Relaxed structures from a DFT study of these cases:
- tricarbonyl(trimethylenemethane)ruthenium adsorbed on amorphous MoO3 with 4.1 OH per nm² (a model of molybdenum's native oxide)
- the reaction O-H* + Ru(tmm)(CO)3 → O-Ru(CO)3(tmm·H)* (Ru(tmm)(CO)3 = tricarbonyl(trimethylenemethane)ruthenium) on amorphous MoO3 with 4.1 OH per nm² (a model of molybdenum's native oxide)
- the reaction Ru(tmm)(CO)3 → Ru(tmm)(CO)2* + CO (Ru(tmm)(CO)3 = tricarbonyl(trimethylenemethane)ruthenium) on amorphous MoO3 with 4.1 OH per nm² (a model of molybdenum's native oxide)
- the reaction Ru(tmm)(CO)3 → C7H5O3Ru* + H* (by C-H scission; Ru(tmm)(CO)3 = tricarbonyl(trimethylenemethane)ruthenium) on amorphous MoO3 with 4.1 OH per nm² (a model of molybdenum's native oxide)

They can include metastable forms and reference structures, such as a clean host or a free molecule. Learned potentials proposed many of the starting structures, and made any amorphous part.

A slab (C6H12Mo24O77Ru), relaxed in r2SCAN+rVV10 with the first 43 atoms held:
120
Lattice="13 0 0 -6.5 11.2583 0 0 0 32.5" pbc="T T F"
O -2.15 4.494 6
O -0.95 9.185 7.229
O 8.567 1.091 7.396
Mo -2.117 4.834 7.626
O -1.539 6.527 7.747
O 6.435 5.624 7.984
O 9.152 5.327 8.115
O -0.499 4.086 8.322
O 10.257 3.019 8.43
O 5.812 8.746 8.506
O 2.169 2.164 8.592
O 3.189 4.625 8.637
Mo -1.074 8.255 8.609
O 0.763 7.199 8.722
Mo 8.962 1.84 8.828
O 2.924 8.847 8.979
O 7.749 3.328 9.081
Mo 7.602 5.463 9.164
O -2.623 8.65 9.317
O 4.824 2.537 9.488
Mo 2.947 3.269 9.6
O 0.022 9.267 9.84
O 9.829 0.616 9.915
O -0.38 1.605 9.937
O 7.693 7.056 9.885
Mo 1.635 8.255 9.87
Mo -0.29 3.282 9.985
O -5.095 9.765 10.029
O 7.378 1.193 10.089
Mo 6.277 8.704 10.109
O -2.503 11.09 10.23
Mo 6.331 2.698 10.397
O 1.331 3.843 10.587
O 6.424 4.612 10.554
O -1.199 6.78 10.633
O 5.244 7.024 10.683
O 5.21 9.742 10.908
Mo -3.538 9.984 10.949
O 9.081 5.018 10.977
O -1.529 3.874 11.064
O 2.178 7.141 11.236
O 3.85 4.557 11.278
O 2.118 9.838 11.312
O 3.04 2.053 11.44
Mo 9.021 0.252 11.621
O 9.07 2.45 11.691
Mo 4.91 5.761 11.886
O -2.712 8.587 11.978
O 5.971 2.449 12.056
Mo 9.674 4.034 12.272
Mo -1.512 7.226 12.26
O -4.087 10.903 12.343
O 7.119 8.292 12.372
O 10.322 0.201 12.661
O 7.536 0.516 12.847
O 0.154 7.728 12.777
O -2.134 5.734 12.932
O 0.849 2.055 12.994
Mo 2.752 1.698 13.124
O 6.136 5.144 13.095
O 3.914 6.663 13.075
Mo 1.948 7.054 13.216
O 11.085 3.066 13.487
O 4.569 0.723 13.592
O 8.615 4.387 13.614
O 1.482 5.564 13.845
O 3.339 3.084 13.873
Mo 6.281 1.173 13.982
Mo 7.067 8.384 14.107
Mo -0.532 2.234 14.221
O -1.904 7.978 14.444
O 2.198 8.169 14.49
O 6.555 2.869 14.619
O 5.634 9.216 14.673
O 2.137 0.743 14.843
O 7.221 6.72 14.838
O -4.544 9.214 14.786
O 11.974 0.694 14.88
Mo 6.763 4.743 14.898
H -2.203 10.664 14.898
H 2.846 9.507 15.069
O 6.576 0.246 15.344
O 3.307 10.337 15.379
O 0.025 3.2 15.51
O 5.349 4.987 15.743
O -2.43 10.336 15.79
H -0.826 4.644 15.871
H 8.543 6.851 15.944
O -1.554 5.28 16.063
Mo -2.42 8.337 16.051
O 8.024 4.633 16.213
Mo 4.868 10.43 16.316
Mo -4.393 10.985 16.324
O -3.592 6.819 16.411
O 10.182 2.899 16.585
O -6.126 10.671 16.647
H 1.836 3.768 16.653
Mo 9.893 4.576 16.812
H 3.375 4.717 16.995
O -1.11 8.064 17.038
H 10.644 1.429 17.153
O 4.84 9.075 17.293
C 2.579 4.089 17.37
O -3.783 9.292 17.373
O 10.923 0.521 17.461
O 2.564 0.867 17.513
O 6.177 2.552 17.713
H -4.441 8.768 17.841
C 5.087 2.418 18.059
O 9.92 4.826 18.469
H 0.503 2.873 18.561
Ru 3.296 2.392 18.673
C 2.234 4.168 18.749
C 1.281 3.224 19.232
H 4.183 4.976 19.28
C 3.371 4.343 19.619
C 3.621 1.4 20.265
H 1.059 3.192 20.29
H 3.212 4.322 20.691
O 3.827 0.904 21.278

A slab (C7H12Mo24O78Ru), relaxed in r2SCAN+rVV10 with the first 43 atoms held:
122
Lattice="13 0 0 -6.5 11.2583 0 0 0 32.5" pbc="T T F"
O -2.151 4.494 6
O -0.95 9.185 7.229
O 8.567 1.091 7.396
Mo -2.117 4.834 7.626
O -1.539 6.527 7.747
O 6.435 5.624 7.984
O 9.152 5.327 8.115
O -0.499 4.087 8.322
O 10.257 3.019 8.43
O 5.813 8.746 8.506
O 2.169 2.164 8.592
O 3.189 4.625 8.637
Mo -1.074 8.255 8.609
O 0.763 7.199 8.722
Mo 8.963 1.84 8.828
O 2.924 8.847 8.979
O 7.749 3.328 9.081
Mo 7.602 5.463 9.164
O -2.623 8.65 9.317
O 4.824 2.537 9.488
Mo 2.947 3.269 9.6
O 0.022 9.267 9.84
O 9.829 0.616 9.915
O -0.38 1.605 9.937
O 7.693 7.056 9.885
Mo 1.635 8.255 9.87
Mo -0.291 3.282 9.985
O -5.095 9.765 10.029
O 7.378 1.193 10.089
Mo 6.277 8.704 10.109
O -2.503 11.09 10.23
Mo 6.331 2.698 10.397
O 1.331 3.843 10.587
O 6.424 4.612 10.554
O -1.199 6.78 10.633
O 5.244 7.024 10.683
O 5.21 9.742 10.908
Mo -3.538 9.984 10.949
O 9.081 5.018 10.977
O -1.529 3.874 11.064
O 2.178 7.141 11.236
O 3.85 4.557 11.278
O 2.118 9.838 11.312
O 3.036 2.051 11.448
Mo 9.02 0.252 11.622
O 9.067 2.453 11.709
Mo 4.907 5.761 11.884
O -2.701 8.598 11.977
O 5.97 2.444 12.056
Mo 9.671 4.041 12.282
Mo -1.505 7.235 12.257
O 7.194 8.263 12.313
O -4.084 10.903 12.349
O 10.322 0.2 12.661
O 0.163 7.734 12.769
O 7.532 0.511 12.852
O -2.138 5.753 12.941
O 0.847 2.049 13.02
Mo 2.742 1.698 13.13
O 6.131 5.131 13.086
O 3.913 6.661 13.076
Mo 1.946 7.038 13.214
O 11.097 3.088 13.497
O 4.569 0.731 13.611
O 8.62 4.404 13.626
O 1.467 5.542 13.816
O 3.335 3.084 13.873
Mo 6.285 1.181 13.985
Mo 7.099 8.395 14.046
Mo -0.534 2.25 14.251
O -1.869 8.03 14.439
O 2.182 8.134 14.506
O 5.679 9.296 14.505
O 6.561 2.872 14.622
O 7.14 6.737 14.828
O -4.484 9.145 14.754
O 11.968 0.705 14.899
O 2.151 0.769 14.898
Mo 6.719 4.768 14.904
H -2.244 10.749 14.933
H 2.808 9.528 15.007
O 3.225 10.365 15.347
O 6.579 0.262 15.359
O 0.039 3.214 15.531
O 5.29 4.949 15.735
O -2.462 10.393 15.82
H -0.82 4.687 15.866
H 8.497 6.884 15.89
Mo -2.467 8.386 16.014
O -1.541 5.329 16.058
O 7.964 4.675 16.228
Mo 4.834 10.389 16.23
O -3.628 6.85 16.342
Mo -4.396 11.061 16.41
O 10.098 2.98 16.499
O -6.104 10.642 16.61
Mo 9.876 4.64 16.765
O 4.878 8.915 17.049
O -1.197 8.117 17.059
H 8.537 0.984 17.39
O -3.825 9.321 17.378
O 10.993 0.285 17.501
O 2.417 0.905 17.637
H -4.52 8.808 17.802
H 2.003 10.508 17.778
C 8.31 0.249 18.161
H 7.239 0.316 18.381
O 9.901 4.829 18.445
O -0.074 3.246 18.578
C -0.655 2.324 18.891
H 9.037 2.655 19.103
C 9.028 0.532 19.441
Ru 11.315 0.786 19.489
C 6.215 10.727 19.553
O 7.023 9.932 19.668
C 9.322 1.866 19.785
H 3.013 9.729 19.806
C 3.106 10.737 20.192
H 9.39 2.164 20.825
C 11.634 1.221 21.269
H 3.176 10.812 21.271
O 11.833 1.476 22.366

A slab (C7H12Mo24O78Ru), relaxed in r2SCAN+rVV10 with the first 43 atoms held:
122
Lattice="13 0 0 -6.5 11.2583 0 0 0 32.5" pbc="T T F"
O -2.15 4.494 6
O -0.95 9.185 7.228
O 8.567 1.091 7.396
Mo -2.117 4.834 7.626
O -1.539 6.527 7.747
O 6.435 5.624 7.984
O 9.152 5.327 8.115
O -0.499 4.086 8.322
O 10.257 3.019 8.43
O 5.812 8.746 8.506
O 2.169 2.164 8.592
O 3.189 4.625 8.637
Mo -1.074 8.255 8.609
O 0.763 7.199 8.722
Mo 8.962 1.84 8.828
O 2.924 8.847 8.979
O 7.749 3.328 9.081
Mo 7.602 5.463 9.164
O -2.623 8.65 9.317
O 4.824 2.537 9.488
Mo 2.947 3.269 9.6
O 0.022 9.267 9.84
O 9.829 0.616 9.915
O -0.38 1.605 9.936
O 7.693 7.056 9.885
Mo 1.635 8.255 9.87
Mo -0.29 3.282 9.985
O -5.095 9.765 10.029
O 7.378 1.193 10.089
Mo 6.277 8.704 10.109
O -2.503 11.09 10.23
Mo 6.331 2.698 10.397
O 1.331 3.843 10.587
O 6.424 4.612 10.554
O -1.199 6.78 10.633
O 5.244 7.024 10.683
O 5.21 9.742 10.908
Mo -3.538 9.984 10.949
O 9.081 5.018 10.977
O -1.529 3.874 11.064
O 2.178 7.141 11.236
O 3.85 4.557 11.278
O 2.118 9.838 11.312
O 3.028 2.062 11.453
Mo 9.035 0.25 11.625
O 9.104 2.447 11.692
Mo 4.917 5.756 11.886
O -2.703 8.595 11.987
O 5.974 2.441 12.055
Mo 9.677 4.04 12.269
Mo -1.504 7.238 12.256
O 7.146 8.244 12.35
O -4.095 10.894 12.346
O 10.335 0.196 12.674
O 7.565 0.53 12.84
O 0.167 7.737 12.763
O -2.149 5.76 12.941
Mo 2.757 1.687 13.138
O 0.832 2.009 13.062
O 6.125 5.155 13.103
O 3.908 6.671 13.084
Mo 1.967 7.074 13.197
O 11.101 3.14 13.528
O 4.554 0.739 13.598
O 8.595 4.378 13.595
O 3.277 3.076 13.932
O 1.48 5.607 13.861
Mo 6.289 1.155 13.983
Mo 7.127 8.334 14.088
Mo -0.511 2.34 14.276
O -1.849 8.023 14.466
O 2.207 8.235 14.452
O 6.595 2.804 14.651
O 5.696 9.183 14.664
O -4.466 9.13 14.757
H 2.886 9.528 14.846
O 2.134 0.712 14.908
Mo 6.792 4.732 14.9
O 7.269 6.689 14.9
O 11.973 0.778 14.998
H -2.227 10.737 14.954
O 6.559 0.141 15.299
O 3.367 10.297 15.297
O 0.148 3.318 15.499
O 5.373 4.927 15.758
O -2.464 10.381 15.837
H -0.814 4.725 15.897
H 8.582 6.845 15.9
H 4.311 7.494 15.94
O -1.551 5.341 16.1
Mo -2.416 8.364 16.055
Mo 4.943 10.554 16.124
O 8.126 4.563 16.215
O -3.576 6.866 16.421
Mo -4.394 11.008 16.405
H 1.988 7.369 16.599
O 6.865 10.514 16.618
O 10.389 2.926 16.787
Mo 9.92 4.576 16.876
C 4.62 7.62 16.979
H 5.633 7.231 17.11
O -1.113 8.137 17.078
H 10.799 1.367 17.36
O 4.566 9.005 17.363
O -3.786 9.302 17.41
O 10.936 0.401 17.533
O 2.383 0.87 17.615
C 2.269 7.122 17.615
H -4.469 8.74 17.79
C 3.627 6.984 17.941
O 1.232 11.15 17.917
H 1.507 6.64 18.217
C 1.928 10.308 18.219
O 9.86 4.944 18.519
Ru 3.047 8.869 18.891
C 4.057 6.87 19.279
H 5.118 6.89 19.489
H 3.443 6.345 20.001
C 4.037 9.981 20.111
C 1.762 8.471 20.18
O 4.623 10.613 20.853
O 0.977 8.206 20.965

A slab (C7H12Mo24O78Ru), relaxed in r2SCAN+rVV10 with the first 43 atoms held:
122
Lattice="13 0 0 -6.5 11.2583 0 0 0 32.5" pbc="T T F"
O -2.15 4.494 6
O -0.95 9.185 7.228
O 8.567 1.091 7.396
Mo -2.117 4.834 7.626
O -1.539 6.527 7.747
O 6.435 5.624 7.984
O 9.152 5.327 8.115
O -0.499 4.086 8.322
O 10.257 3.019 8.43
O 5.812 8.746 8.506
O 2.169 2.164 8.592
O 3.189 4.625 8.637
Mo -1.074 8.255 8.609
O 0.763 7.199 8.722
Mo 8.962 1.84 8.828
O 2.924 8.847 8.979
O 7.749 3.328 9.081
Mo 7.602 5.463 9.164
O -2.623 8.65 9.317
O 4.824 2.537 9.488
Mo 2.947 3.269 9.6
O 0.022 9.267 9.84
O 9.829 0.616 9.915
O -0.38 1.605 9.936
O 7.693 7.056 9.885
Mo 1.635 8.255 9.87
Mo -0.29 3.282 9.985
O -5.095 9.765 10.029
O 7.378 1.193 10.089
Mo 6.277 8.704 10.109
O -2.503 11.09 10.23
Mo 6.331 2.698 10.397
O 1.331 3.843 10.587
O 6.424 4.612 10.554
O -1.199 6.78 10.633
O 5.244 7.024 10.683
O 5.21 9.742 10.908
Mo -3.538 9.984 10.949
O 9.081 5.018 10.977
O -1.529 3.874 11.064
O 2.178 7.141 11.236
O 3.85 4.557 11.278
O 2.118 9.838 11.312
O 3.04 2.057 11.46
Mo 9.04 0.248 11.628
O 9.125 2.445 11.69
Mo 4.912 5.759 11.895
O -2.703 8.595 11.981
O 5.97 2.428 12.052
Mo 9.681 4.043 12.266
Mo -1.505 7.238 12.257
O -4.096 10.895 12.347
O 7.171 8.261 12.364
O 10.339 0.189 12.68
O 7.574 0.536 12.835
O 0.161 7.746 12.758
O -2.145 5.755 12.941
O 0.825 1.992 13.01
Mo 2.774 1.687 13.136
O 6.097 5.156 13.1
O 3.896 6.687 13.092
Mo 1.974 7.099 13.199
O 11.133 3.13 13.531
O 4.51 0.764 13.635
O 8.588 4.363 13.583
O 3.238 3.109 13.898
O 1.475 5.649 13.892
Mo 6.291 1.142 13.989
Mo 7.121 8.342 14.1
Mo -0.486 2.311 14.253
O 2.2 8.29 14.432
O -1.873 8.044 14.461
O 6.606 2.748 14.668
O 5.664 9.157 14.669
O -4.488 9.162 14.778
O 2.077 0.738 14.923
Mo 6.809 4.737 14.924
O 7.265 6.704 14.891
H 2.855 9.551 14.857
O 11.975 0.777 15.01
H -2.255 10.774 14.963
O 6.546 0.086 15.275
O 3.343 10.313 15.329
O 0.185 3.309 15.447
H -0.799 4.737 15.847
O 5.421 4.882 15.836
O -2.492 10.411 15.842
H 8.601 6.845 15.938
H 4.273 7.495 15.917
O -1.543 5.332 16.071
Mo -2.422 8.385 16.058
Mo 4.926 10.544 16.143
O 8.207 4.53 16.224
Mo -4.421 11.016 16.408
O -3.558 6.89 16.453
H 1.938 7.412 16.554
O 6.852 10.486 16.65
O 10.43 2.873 16.778
Mo 9.959 4.53 16.882
C 4.573 7.601 16.96
H 5.576 7.192 17.098
O -1.103 8.173 17.065
H 10.814 1.374 17.347
O 4.546 8.986 17.362
O -3.783 9.328 17.423
O 10.958 0.405 17.547
O 2.35 0.875 17.622
C 2.206 7.146 17.569
H -4.455 8.762 17.814
C 3.558 6.976 17.906
O 1.25 11.191 17.899
H 1.427 6.676 18.159
C 1.922 10.33 18.204
O 9.908 4.901 18.527
Ru 3.008 8.862 18.873
C 3.972 6.839 19.247
H 5.032 6.833 19.467
H 3.341 6.319 19.957
C 1.698 8.476 20.138
C 4.003 9.937 20.122
O 0.899 8.217 20.91
O 4.596 10.546 20.877
